Relaxed point defects in CaTiGeO5 (C2/c)

Each is one defect in a periodic cell, named by the atoms that it adds and removes. Nearby atoms may have rearranged, and its site needn't be the most stable one. Unless it was free, the lattice is the bulk crystal's, which may come from another functional.

F in place of one O atom (Ca10FGe10O49Ti10, charge +1), loosely relaxed in HSE06:
80
Lattice="6.2123 4.4406 -6.5213 7.1282 4.4406 6.5455 10.0054 -4.4406 0.0182" pbc="T T T"
F 15.5 0.644 -4.875
Ge 12.17 1.621 -4.886
Ca 8.832 2.892 -4.87
O 4.375 2.619 -3.966
O 11.053 2.599 -3.941
O 12.976 0.509 -3.78
O 9.618 4.946 -3.757
Ti 11.466 4.449 -3.286
Ti 8.104 -0.004 -3.243
Ti 14.711 -0.063 -3.095
O 6.587 3.926 -2.767
O 13.29 3.91 -2.751
O 9.934 -0.515 -2.728
O 8.51 1.844 -2.57
O 15.172 1.81 -2.551
O 11.861 6.286 -2.562
Ca 14.1 5.945 -1.671
Ge 10.729 -1.624 -1.616
O 7.387 -0.59 -1.621
O 14.064 -0.627 -1.588
Ca 4.038 1.511 -1.588
Ca 10.726 1.538 -1.623
Ca 17.394 1.545 -1.599
Ge 7.387 2.827 -1.636
Ge 14.059 2.808 -1.611
Ge 20.75 2.828 -1.6
O 10.75 3.845 -1.623
O 17.393 3.846 -1.597
O 9.622 -2.628 -0.674
O 6.274 1.845 -0.684
O 12.938 1.83 -0.669
O 9.619 6.282 -0.69
O 16.269 6.282 -0.657
O 4.84 -0.514 -0.497
O 11.512 -0.519 -0.492
O 8.187 3.944 -0.533
O 14.849 3.923 -0.501
O 21.54 3.926 -0.461
Ti 10.04 4.429 -0.059
Ti 6.682 0.001 -0.003
Ti 13.293 0.029 0.127
Ti 16.657 4.448 0.066
O 1.815 0.515 0.534
O 8.513 0.504 0.525
O 11.838 4.961 0.535
O 18.505 4.955 0.544
O 15.157 0.508 0.552
O 7.087 -1.843 0.7
O 13.732 -1.833 0.737
O 10.415 2.603 0.689
O 17.074 2.601 0.721
O 13.749 7.063 0.727
O 5.959 0.594 1.638
Ge 9.298 1.625 1.633
Ca 5.956 2.899 1.636
Ca 19.306 2.91 1.626
O 9.293 5.047 1.628
Ca 9.286 -1.509 1.656
O 12.608 0.609 1.668
Ge 2.612 1.618 1.655
Ge 15.954 1.62 1.664
Ca 12.61 2.918 1.676
O 15.952 5.028 1.663
Ge 12.627 6.068 1.651
O 11.491 -1.842 2.607
O 8.176 2.618 2.559
O 14.834 2.599 2.607
O 10.064 0.527 2.781
O 16.757 0.516 2.781
O 13.405 4.964 2.779
Ti 8.614 4.475 3.171
Ti 11.883 -0.011 3.359
O 13.737 -0.502 3.812
O 10.401 3.925 3.798
O 12.303 1.834 3.994
O 18.98 1.839 3.985
Ca 14.52 1.551 4.93
Ge 11.181 2.82 4.927
O 7.856 3.815 4.892
Ti 7.205 4.381 6.396

F in place of one O atom (Ca10FGe10O49Ti10, atomic moments summing to 0.9 μB), loosely relaxed in HSE06:
80
Lattice="6.2123 4.4406 -6.5213 7.1282 4.4406 6.5455 10.0054 -4.4406 0.0182" pbc="T T T"
F 15.464 0.649 -4.901
Ge 12.134 1.635 -4.89
Ca 8.76 2.903 -4.799
O 4.322 2.543 -3.99
O 11.008 2.644 -3.98
O 12.835 0.505 -3.765
O 9.609 4.974 -3.74
Ti 11.457 4.46 -3.298
Ti 8.119 -0.011 -3.244
Ti 14.723 -0.049 -3.128
O 6.726 3.92 -2.806
O 9.94 -0.549 -2.738
O 13.265 3.929 -2.737
O 15.216 1.897 -2.551
O 11.862 6.294 -2.56
O 8.557 1.801 -2.533
Ca 10.792 1.521 -1.682
Ca 14.088 5.954 -1.665
Ge 10.732 -1.633 -1.603
O 7.395 -0.601 -1.618
Ca 4.073 1.542 -1.635
Ca 17.379 1.533 -1.62
Ge 7.421 2.822 -1.641
Ge 14.075 2.828 -1.614
Ge 20.74 2.823 -1.602
O 10.73 3.834 -1.638
O 17.393 3.848 -1.605
O 14.075 -0.645 -1.52
O 9.617 -2.634 -0.667
O 6.297 1.838 -0.694
O 12.96 1.841 -0.664
O 9.617 6.27 -0.692
O 16.251 6.296 -0.667
O 4.848 -0.501 -0.518
O 11.502 -0.511 -0.49
O 8.195 3.91 -0.483
O 21.528 3.927 -0.465
O 14.834 3.957 -0.49
Ti 10.044 4.411 -0.06
Ti 6.683 0.002 -0.009
Ti 16.664 4.463 0.045
Ti 13.328 0.009 0.073
O 8.507 0.495 0.543
O 11.856 4.918 0.518
O 18.502 5 0.477
O 1.794 0.503 0.56
O 15.181 0.514 0.563
O 7.078 -1.834 0.712
O 13.743 -1.85 0.745
O 10.429 2.591 0.691
O 17.081 2.618 0.726
O 13.72 7.048 0.715
O 5.95 0.608 1.631
Ge 9.302 1.625 1.631
Ca 5.969 2.905 1.615
Ca 19.313 2.927 1.649
O 9.299 5.049 1.626
Ca 9.259 -1.505 1.704
O 12.616 0.589 1.669
Ge 2.606 1.625 1.654
Ge 15.971 1.627 1.671
Ca 12.632 2.883 1.655
O 15.979 5.034 1.67
Ge 12.604 6.042 1.65
O 11.479 -1.833 2.593
O 8.178 2.619 2.557
O 14.838 2.592 2.61
O 10.057 0.535 2.791
O 16.768 0.517 2.784
O 13.432 4.947 2.76
Ti 8.627 4.48 3.17
Ti 11.887 -0.003 3.328
O 13.737 -0.499 3.816
O 10.404 3.923 3.79
O 12.302 1.842 3.987
O 18.983 1.819 4.011
Ca 14.503 1.548 4.949
Ge 11.179 2.822 4.927
O 7.855 3.815 4.889
Ti 7.196 4.369 6.394

Br in place of one O atom (BrCa10Ge10O49Ti10, charge +1), loosely relaxed in r2SCAN:
80
Lattice="6.2123 4.4406 -6.5213 7.1282 4.4406 6.5455 10.0054 -4.4406 0.0182" pbc="T T T"
O 15.421 0.601 -4.907
Ca 8.752 2.91 -4.864
Ge 12.238 1.78 -4.818
O 10.933 2.696 -4.107
O 4.385 2.632 -3.939
O 9.568 4.998 -3.722
O 13.056 1.015 -3.436
Ti 14.977 -0.014 -3.25
Ti 11.371 4.444 -3.295
Ti 8.139 -0.01 -3.234
O 13.234 3.801 -2.969
O 6.721 3.921 -2.831
O 10 -0.49 -2.695
O 8.533 1.851 -2.569
O 11.87 6.256 -2.557
O 15.304 1.788 -2.5
Ge 13.669 2.329 -2.112
Ca 14.117 5.998 -1.845
Ge 10.735 -1.667 -1.607
O 7.424 -0.57 -1.619
O 14.055 -0.588 -1.626
Ca 4.063 1.547 -1.647
Ge 7.427 2.829 -1.618
Ge 20.738 2.807 -1.619
O 10.757 3.783 -1.625
Ca 17.412 1.604 -1.542
O 17.453 3.908 -1.518
Ca 10.506 1.435 -1.365
O 12.721 1.633 -0.796
O 9.567 -2.662 -0.739
O 6.251 1.895 -0.703
O 9.61 6.274 -0.681
O 16.373 6.281 -0.566
O 4.849 -0.443 -0.539
O 21.503 3.905 -0.476
O 8.167 3.953 -0.493
O 11.447 -0.694 -0.316
Br 14.504 3.785 -0.231
Ti 13.329 -0.047 0.001
Ti 6.66 0.06 -0.008
Ti 10.037 4.428 -0.023
Ti 16.999 4.516 0.162
O 8.579 0.579 0.425
O 1.791 0.524 0.526
O 15.146 0.537 0.544
O 7.117 -1.785 0.649
O 11.761 4.975 0.595
O 13.756 -1.87 0.713
O 18.765 4.885 0.725
O 13.744 7.022 0.691
O 10.424 2.616 0.753
O 17.156 2.607 0.787
Ca 9.378 -1.518 1.509
O 5.963 0.641 1.618
Ge 2.584 1.641 1.635
Ca 5.917 2.932 1.639
O 9.245 5.005 1.63
O 12.582 0.62 1.668
Ge 9.279 1.631 1.663
Ge 15.957 1.632 1.669
Ca 19.372 2.802 1.681
O 16.058 5.036 1.698
Ge 12.631 6.068 1.658
Ca 12.532 2.919 1.819
O 11.478 -1.822 2.623
O 8.113 2.606 2.553
O 14.856 2.595 2.661
O 10.012 0.537 2.845
O 16.719 0.513 2.811
O 13.415 4.983 2.806
Ti 8.558 4.455 3.233
Ti 11.915 0.012 3.269
O 10.408 3.88 3.742
O 13.751 -0.534 3.758
O 19.003 1.841 3.961
O 12.336 1.851 4.009
Ca 14.532 1.544 4.914
Ge 11.197 2.84 4.929
O 7.874 3.813 4.903
Ti 7.122 4.395 6.483

Br in place of one O atom (BrCa10Ge10O49Ti10, charge -1), loosely relaxed in r2SCAN:
80
Lattice="6.2123 4.4406 -6.5213 7.1282 4.4406 6.5455 10.0054 -4.4406 0.0182" pbc="T T T"
O 15.643 0.577 -4.903
Ca 8.779 2.933 -4.834
Ge 12.366 1.723 -4.56
O 10.95 2.782 -4.131
O 13.121 0.155 -3.973
O 4.499 2.445 -3.87
O 9.51 5.018 -3.753
Ti 14.873 -0.08 -3.317
Ti 11.327 4.488 -3.308
Ti 8.149 -0.032 -3.222
O 6.717 3.967 -2.757
O 15.066 1.772 -2.684
O 13.114 4.143 -2.67
O 9.998 -0.458 -2.636
O 8.486 1.841 -2.554
O 11.789 6.371 -2.626
Ge 13.372 2.374 -2.429
Ca 14.024 6.018 -1.71
Ge 10.736 -1.677 -1.604
O 7.401 -0.574 -1.602
O 14.1 -0.625 -1.604
Ca 4.039 1.531 -1.596
Ge 7.385 2.832 -1.595
Ge 20.683 2.84 -1.612
O 10.61 3.758 -1.647
Ca 17.214 1.614 -1.543
O 17.446 3.906 -1.527
Ca 10.431 1.429 -1.286
O 12.707 1.62 -0.896
O 9.535 -2.671 -0.765
O 6.232 1.851 -0.7
O 9.531 6.256 -0.75
O 16.295 6.287 -0.607
O 4.85 -0.485 -0.509
O 21.469 3.848 -0.385
O 8.117 3.895 -0.389
O 11.455 -0.737 -0.29
Br 14.594 3.675 -0.245
Ti 6.659 -0.002 0.044
Ti 13.351 0.013 -0.048
Ti 10.001 4.429 -0.05
Ti 17.017 4.575 0.183
O 1.863 0.566 0.408
O 8.595 0.597 0.417
O 15.192 0.593 0.492
O 11.787 5.002 0.461
O 18.695 5.144 0.63
O 13.783 -1.819 0.741
O 13.786 6.999 0.672
O 7.154 -1.774 0.759
O 10.443 2.62 0.789
O 17.22 2.647 0.83
Ca 9.42 -1.543 1.497
Ge 12.582 -2.769 1.611
O 5.959 0.669 1.618
Ca 19.474 2.804 1.552
Ca 5.964 2.947 1.591
O 9.308 5.001 1.64
Ge 12.687 5.987 1.61
O 12.613 0.607 1.658
Ge 9.281 1.63 1.682
Ge 15.998 1.657 1.659
Ca 12.59 2.874 1.746
O 16.098 5.06 1.741
O 11.483 -1.812 2.625
O 8.132 2.589 2.597
O 16.76 0.482 2.738
O 14.912 2.553 2.725
O 13.472 4.843 2.693
O 10.02 0.498 2.815
Ti 8.573 4.463 3.232
Ti 11.902 0.023 3.283
O 13.728 -0.413 3.842
O 10.406 3.922 3.783
O 18.994 1.846 3.951
O 12.292 1.88 3.974
Ge 11.167 2.838 4.942
O 7.847 3.838 4.881
Ca 14.43 1.562 5.052
Ti 7.126 4.397 6.492

Br in place of one O atom (BrCa10Ge10O49Ti10, atomic moments summing to 0.8 μB), relaxed in r2SCAN:
80
Lattice="6.2123 4.4406 -6.5213 7.1282 4.4406 6.5455 10.0054 -4.4406 0.0182" pbc="T T T"
O 15.533 0.588 -4.909
Ca 8.832 2.89 -4.881
Ge 12.294 1.686 -4.801
O 11.052 2.625 -3.983
O 4.437 2.542 -3.911
O 9.548 4.922 -3.794
O 12.997 0.455 -3.748
Ti 14.879 -0.028 -3.276
Ti 11.38 4.475 -3.289
Ti 8.133 -0.031 -3.231
O 6.691 3.974 -2.757
O 13.226 4.076 -2.847
O 9.97 -0.475 -2.644
O 8.49 1.85 -2.599
O 15.164 1.809 -2.626
O 11.801 6.331 -2.604
Ge 13.594 2.484 -2.102
Ca 14.036 6.043 -1.774
Ge 10.723 -1.671 -1.592
O 7.372 -0.588 -1.631
O 14.074 -0.621 -1.604
Ca 4.031 1.534 -1.607
Ge 7.394 2.829 -1.623
Ge 20.693 2.821 -1.593
O 10.702 3.808 -1.629
O 17.353 3.865 -1.561
Ca 17.295 1.571 -1.538
Ca 10.486 1.475 -1.403
O 9.532 -2.675 -0.758
O 12.694 1.608 -0.799
O 6.228 1.855 -0.73
O 9.533 6.261 -0.725
O 16.293 6.266 -0.618
O 4.831 -0.517 -0.479
O 21.486 3.838 -0.386
O 8.146 3.881 -0.424
O 11.444 -0.734 -0.282
Br 14.502 3.75 -0.19
Ti 6.658 0.041 0.012
Ti 13.336 -0.033 -0.015
Ti 10.01 4.444 -0.023
Ti 16.994 4.523 0.122
O 1.831 0.553 0.434
O 8.565 0.609 0.386
O 15.182 0.584 0.488
O 11.774 5.017 0.506
O 18.742 5.04 0.482
O 13.784 -1.855 0.746
O 7.174 -1.763 0.748
O 13.794 7.013 0.693
O 10.436 2.629 0.763
O 17.189 2.634 0.805
Ca 9.428 -1.536 1.504
O 5.933 0.654 1.591
Ge 2.597 1.626 1.612
Ge 9.277 1.629 1.643
Ca 5.961 2.94 1.587
O 9.287 5.044 1.641
Ge 12.659 6.041 1.628
O 12.626 0.598 1.688
Ge 15.983 1.642 1.66
Ca 19.443 2.874 1.663
O 16.107 5.018 1.701
Ca 12.528 2.885 1.822
O 11.511 -1.851 2.641
O 8.141 2.598 2.573
O 14.879 2.564 2.684
O 13.444 4.9 2.718
O 10.03 0.495 2.768
O 16.74 0.482 2.755
Ti 8.566 4.47 3.229
Ti 11.902 -0.002 3.265
O 10.413 3.919 3.77
O 13.717 -0.45 3.859
O 12.287 1.852 3.99
O 18.984 1.857 3.954
Ge 11.164 2.831 4.936
O 7.844 3.844 4.88
Ca 14.459 1.542 4.99
Ti 7.129 4.399 6.503

Br in place of one O atom (BrCa10Ge10O49Ti10, charge +1), loosely relaxed in HSE06:
80
Lattice="6.2123 4.4406 -6.5213 7.1282 4.4406 6.5455 10.0054 -4.4406 0.0182" pbc="T T T"
O 15.422 0.586 -4.905
Ca 8.755 2.896 -4.864
Ge 12.23 1.783 -4.819
O 10.938 2.7 -4.101
O 4.393 2.633 -3.941
O 9.58 4.995 -3.74
O 13.059 1.022 -3.448
Ti 14.979 -0.015 -3.254
Ti 11.372 4.442 -3.295
Ti 8.138 -0.011 -3.236
O 13.222 3.792 -2.946
O 6.707 3.921 -2.809
O 9.983 -0.489 -2.678
O 8.523 1.846 -2.566
O 11.857 6.252 -2.562
O 15.302 1.78 -2.499
Ge 13.671 2.32 -2.114
Ca 14.104 6.021 -1.845
Ge 10.735 -1.665 -1.61
O 7.422 -0.555 -1.621
O 14.063 -0.578 -1.625
Ca 4.06 1.561 -1.642
Ge 7.428 2.827 -1.614
Ge 20.74 2.807 -1.62
O 10.754 3.796 -1.625
Ca 17.413 1.62 -1.534
O 17.452 3.921 -1.516
Ca 10.508 1.444 -1.367
O 12.73 1.628 -0.803
O 9.577 -2.66 -0.734
O 6.262 1.891 -0.701
O 9.621 6.272 -0.683
O 4.865 -0.441 -0.562
O 16.387 6.277 -0.568
O 21.513 3.908 -0.493
O 8.183 3.953 -0.512
O 11.46 -0.693 -0.337
Br 14.485 3.76 -0.216
Ti 13.33 -0.047 -0.004
Ti 6.663 0.061 -0.007
Ti 10.042 4.43 -0.025
Ti 16.991 4.513 0.162
O 8.571 0.574 0.444
O 1.778 0.526 0.547
O 15.135 0.533 0.564
O 11.754 4.975 0.611
O 13.746 -1.863 0.717
O 7.104 -1.781 0.651
O 18.747 4.885 0.739
O 13.736 7.032 0.694
O 10.417 2.617 0.75
O 17.146 2.609 0.784
Ca 9.375 -1.531 1.516
O 5.96 0.628 1.615
Ge 2.584 1.642 1.637
Ca 5.92 2.917 1.64
O 9.248 4.995 1.63
O 12.583 0.608 1.669
Ge 9.282 1.628 1.662
Ge 15.958 1.633 1.668
Ca 19.364 2.786 1.678
O 16.062 5.026 1.699
Ge 12.634 6.067 1.655
Ca 12.542 2.908 1.808
O 11.489 -1.815 2.624
O 8.127 2.607 2.556
O 14.869 2.599 2.66
O 10.026 0.539 2.832
O 16.731 0.511 2.79
O 13.429 4.982 2.783
Ti 8.56 4.457 3.227
Ti 11.918 0.014 3.269
O 13.74 -0.531 3.776
O 10.4 3.882 3.758
O 18.994 1.839 3.958
O 12.328 1.853 4.003
Ca 14.537 1.559 4.911
Ge 11.198 2.841 4.928
O 7.874 3.83 4.902
Ti 7.123 4.396 6.476

Br in place of one O atom (BrCa10Ge10O49Ti10, charge -1), loosely relaxed in HSE06:
80
Lattice="6.2123 4.4406 -6.5213 7.1282 4.4406 6.5455 10.0054 -4.4406 0.0182" pbc="T T T"
O 15.644 0.561 -4.905
Ca 8.786 2.92 -4.833
Ge 12.362 1.724 -4.57
O 10.954 2.787 -4.129
O 13.13 0.155 -3.998
O 4.516 2.449 -3.873
O 9.526 5.017 -3.767
Ti 14.861 -0.078 -3.322
Ti 11.334 4.482 -3.309
Ti 8.15 -0.031 -3.225
O 15.049 1.765 -2.685
O 6.695 3.971 -2.737
O 13.103 4.128 -2.652
O 9.98 -0.459 -2.618
O 8.476 1.838 -2.551
O 11.774 6.364 -2.628
Ge 13.363 2.365 -2.423
Ca 14.017 6.021 -1.715
Ge 10.734 -1.676 -1.605
O 7.404 -0.563 -1.603
O 14.096 -0.614 -1.6
Ca 4.041 1.547 -1.597
Ge 7.382 2.833 -1.596
Ge 20.684 2.841 -1.615
O 10.61 3.771 -1.641
Ca 17.21 1.632 -1.542
O 17.447 3.92 -1.528
Ca 10.44 1.438 -1.296
O 12.713 1.618 -0.891
O 9.547 -2.671 -0.756
O 6.242 1.851 -0.696
O 9.544 6.259 -0.741
O 16.308 6.288 -0.609
O 4.869 -0.482 -0.534
O 21.484 3.848 -0.405
O 8.13 3.893 -0.406
O 11.465 -0.733 -0.311
Br 14.575 3.659 -0.238
Ti 13.349 0.014 -0.051
Ti 10.002 4.428 -0.051
Ti 6.663 0.001 0.044
Ti 17.007 4.574 0.183
O 1.855 0.568 0.43
O 8.59 0.595 0.436
O 15.179 0.592 0.512
O 11.774 5.002 0.483
O 18.671 5.142 0.641
O 13.773 -1.815 0.742
O 13.779 7.002 0.672
O 7.145 -1.769 0.755
O 10.436 2.619 0.784
O 17.215 2.648 0.826
Ca 9.413 -1.558 1.508
Ge 12.586 -2.768 1.617
O 5.96 0.659 1.615
Ca 19.469 2.799 1.564
Ca 5.963 2.933 1.594
O 9.306 4.992 1.64
Ge 12.692 5.984 1.609
O 12.613 0.601 1.661
Ge 9.284 1.629 1.684
Ge 16.001 1.66 1.658
Ca 12.604 2.867 1.732
O 16.104 5.051 1.743
O 11.492 -1.805 2.624
O 8.146 2.591 2.598
O 16.772 0.482 2.718
O 14.926 2.561 2.718
O 13.485 4.842 2.676
O 10.037 0.499 2.798
Ti 8.573 4.462 3.23
Ti 11.907 0.024 3.282
O 10.397 3.925 3.8
O 13.719 -0.411 3.858
O 18.982 1.837 3.955
O 12.287 1.882 3.968
Ge 11.171 2.841 4.94
O 7.849 3.845 4.883
Ca 14.438 1.574 5.049
Ti 7.13 4.398 6.492

Br in place of one O atom (BrCa10Ge10O49Ti10, atomic moments summing to 0.9 μB), loosely relaxed in HSE06:
80
Lattice="6.2123 4.4406 -6.5213 7.1282 4.4406 6.5455 10.0054 -4.4406 0.0182" pbc="T T T"
O 15.422 0.586 -4.9
Ca 8.779 2.893 -4.898
Ge 12.232 1.756 -4.843
O 10.959 2.701 -4.104
O 4.382 2.638 -3.935
O 9.589 4.991 -3.748
O 13.071 1.045 -3.439
Ti 8.148 -0.004 -3.263
Ti 11.394 4.441 -3.318
Ti 14.966 -0.012 -3.238
O 13.238 3.811 -2.932
O 6.699 3.929 -2.797
O 9.982 -0.488 -2.667
O 8.523 1.853 -2.553
O 11.871 6.254 -2.561
O 15.303 1.787 -2.491
Ge 13.665 2.322 -2.116
Ca 14.144 6.02 -1.827
Ge 10.726 -1.669 -1.604
O 7.409 -0.562 -1.606
O 14.061 -0.574 -1.627
Ca 4.061 1.574 -1.645
Ge 7.424 2.83 -1.611
Ge 20.744 2.809 -1.634
O 10.76 3.796 -1.624
O 17.464 3.878 -1.594
Ca 17.4 1.611 -1.505
Ca 10.5 1.446 -1.366
O 12.717 1.618 -0.813
O 9.566 -2.663 -0.731
O 6.258 1.898 -0.696
O 9.628 6.266 -0.703
O 4.861 -0.428 -0.561
O 16.298 6.352 -0.63
O 8.187 3.948 -0.505
O 21.523 3.901 -0.504
O 11.449 -0.7 -0.33
Br 14.452 3.758 -0.195
Ti 6.669 0.046 -0.032
Ti 13.318 -0.037 0.026
Ti 10.049 4.433 -0.036
Ti 16.924 4.487 0.127
O 8.578 0.589 0.43
O 1.783 0.523 0.537
O 15.129 0.509 0.575
O 11.747 4.983 0.62
O 13.746 -1.87 0.707
O 7.121 -1.757 0.674
O 10.425 2.621 0.749
O 18.813 4.858 0.741
O 13.728 7.036 0.713
O 17.18 2.52 0.809
Ca 9.376 -1.531 1.518
O 5.963 0.636 1.621
Ge 2.588 1.634 1.631
Ca 5.916 2.91 1.648
O 9.242 4.992 1.626
O 12.59 0.618 1.652
Ge 9.285 1.634 1.655
Ge 15.962 1.609 1.679
Ca 19.334 2.805 1.652
O 16.022 5.053 1.748
Ge 12.625 6.068 1.671
Ca 12.531 2.908 1.836
O 11.487 -1.822 2.6
O 8.135 2.605 2.561
O 14.875 2.587 2.676
O 10.024 0.535 2.813
O 16.72 0.48 2.812
O 13.41 4.98 2.804
Ti 8.563 4.461 3.221
Ti 11.908 -0.002 3.295
O 10.421 3.917 3.731
O 13.759 -0.53 3.752
O 18.985 1.842 3.96
O 12.313 1.854 4.008
Ca 14.512 1.558 4.934
Ge 11.178 2.861 4.923
O 7.882 3.834 4.909
Ti 7.121 4.391 6.482

Mn in place of one Ca atom (Ca9Ge10MnO50Ti10, charge +3, atomic moments summing to 1.9 μB), loosely relaxed in r2SCAN:
80
Lattice="6.2123 4.4406 -6.5213 7.1282 4.4406 6.5455 10.0054 -4.4406 0.0182" pbc="T T T"
Ge 12.188 1.609 -4.854
Ca 8.746 2.863 -4.882
O 15.536 2.241 -4.636
O 4.372 2.621 -3.991
O 11.035 2.566 -3.934
O 13.099 0.54 -3.793
O 9.627 4.851 -3.839
O 17.942 2.521 -3.641
Ti 11.346 4.434 -3.357
Ti 14.754 -0.096 -3.021
O 13.589 3.581 -3.036
O 6.637 3.822 -2.954
O 9.96 -0.538 -2.794
O 8.58 1.8 -2.551
O 11.892 6.262 -2.586
O 15.337 1.555 -2.203
Ca 4.034 1.474 -1.753
Ge 10.719 -1.663 -1.664
Ca 10.788 1.504 -1.676
Ge 7.428 2.826 -1.715
Ca 14.12 5.901 -1.679
O 14.083 -0.717 -1.559
O 7.386 -0.591 -1.576
O 10.964 3.838 -1.631
O 17.355 3.89 -1.584
Ge 10.826 7.267 -1.595
Ca 17.501 1.552 -1.534
Ge 14.184 2.682 -1.543
O 9.592 -2.753 -0.868
O 12.935 1.807 -0.671
O 6.304 1.882 -0.696
O 9.683 6.274 -0.695
O 11.531 -0.549 -0.571
O 8.259 3.94 -0.634
O 16.242 6.288 -0.635
O 4.76 -0.498 -0.527
O 14.793 3.955 -0.509
O 21.54 3.923 -0.366
Ti 6.505 0.058 -0.12
Ti 10.108 4.429 -0.083
Ti 13.243 -0.018 0.134
Ti 16.669 4.441 0.072
O 18.551 4.971 0.532
O 8.516 0.341 0.62
O 1.669 0.522 0.623
O 15.077 0.487 0.621
O 10.442 2.526 0.623
O 11.863 4.91 0.57
O 13.713 -1.884 0.722
O 17.056 2.592 0.713
O 13.727 7.046 0.682
O 7.082 -1.723 0.807
Ge 9.334 1.639 1.622
Ca 5.929 2.913 1.64
Ca 19.346 2.907 1.606
O 9.309 5.024 1.559
O 6.067 0.583 1.669
O 12.44 0.56 1.662
Ge 2.574 1.611 1.65
Ge 15.934 1.613 1.679
Ca 12.616 2.901 1.714
O 15.908 5.02 1.655
Ge 12.647 6.059 1.661
Mn 8.433 -0.884 1.975
O 8.158 2.609 2.482
O 14.816 2.581 2.644
O 9.744 0.324 2.785
O 16.768 0.492 2.762
O 13.402 4.985 2.846
Ti 8.606 4.475 3.114
Ti 15.255 4.421 3.297
Ti 12.001 -0.114 3.386
O 10.416 3.862 3.691
O 13.836 -0.445 3.855
O 19 1.813 3.929
O 12.277 1.809 3.97
O 7.917 3.741 4.843
Ge 11.134 2.779 4.886
Ca 14.506 1.56 4.968
Ti 7.211 4.371 6.294

Mn in place of one Ca atom (Ca9Ge10MnO50Ti10, charge +1, atomic moments summing to 3.8 μB), relaxed in r2SCAN:
80
Lattice="6.2123 4.4406 -6.5213 7.1282 4.4406 6.5455 10.0054 -4.4406 0.0182" pbc="T T T"
O 15.551 0.832 -4.856
Ge 12.314 1.693 -4.891
Ca 8.869 2.896 -4.881
O 4.401 2.614 -3.967
O 11.129 2.616 -3.943
O 12.968 0.468 -3.799
O 9.602 4.958 -3.786
Ti 11.459 4.454 -3.258
Ti 14.767 -0.05 -3.192
Ti 8.093 -0.019 -3.218
O 9.93 -0.48 -2.734
O 6.621 3.965 -2.727
O 8.474 1.85 -2.61
O 15.16 1.9 -2.577
O 13.236 4.008 -2.615
O 11.829 6.317 -2.576
O 17.324 3.842 -1.651
Ge 10.713 -1.616 -1.636
O 7.359 -0.68 -1.631
O 14.089 -0.579 -1.616
Ca 10.68 1.527 -1.605
Ge 7.373 2.803 -1.605
Ge 20.693 2.794 -1.58
Ge 14.059 2.86 -1.567
O 10.655 3.834 -1.631
Ca 17.338 1.508 -1.491
Ca 3.974 1.551 -1.528
Ca 14.007 5.995 -1.549
O 9.565 -2.632 -0.773
O 6.172 1.813 -0.757
O 12.922 1.855 -0.664
O 9.563 6.256 -0.661
O 16.224 6.286 -0.667
O 11.542 -0.518 -0.531
O 21.47 3.928 -0.454
O 4.945 -0.692 -0.378
O 8.138 3.87 -0.415
O 14.861 3.919 -0.407
Ti 6.749 0.043 0.018
Ti 10.025 4.386 0.008
Ti 13.316 0.036 0.056
Ti 16.705 4.497 0.072
O 8.476 0.855 0.167
O 1.884 0.519 0.4
O 18.622 5.144 0.412
O 15.208 0.564 0.471
O 11.864 4.979 0.467
O 13.747 -1.815 0.748
O 17.145 2.636 0.746
O 10.476 2.587 0.795
O 13.752 7.1 0.756
O 7.441 -1.691 1.031
Ge 9.274 1.534 1.573
Ge 2.591 1.6 1.598
Ge 16 1.625 1.647
Ca 5.993 2.909 1.617
Ca 12.661 2.892 1.631
Ca 19.34 2.912 1.643
Ge 12.64 6.051 1.639
O 6.022 0.617 1.65
O 12.605 0.576 1.652
O 9.323 5.028 1.666
O 16.019 5.027 1.674
Mn 9.382 -1.809 1.937
O 9.872 0.089 2.444
O 11.35 -1.927 2.516
O 14.855 2.561 2.615
O 16.757 0.463 2.749
O 8.291 2.514 2.676
O 13.411 4.912 2.74
Ti 8.626 4.438 3.246
Ti 11.847 -0.066 3.288
O 13.641 -0.582 3.785
O 12.14 1.804 3.857
O 18.969 1.863 3.946
O 10.422 4.019 3.928
Ca 14.501 1.485 4.837
O 7.795 3.852 4.903
Ge 11.189 2.815 4.964
Ti 17.144 0.022 6.478
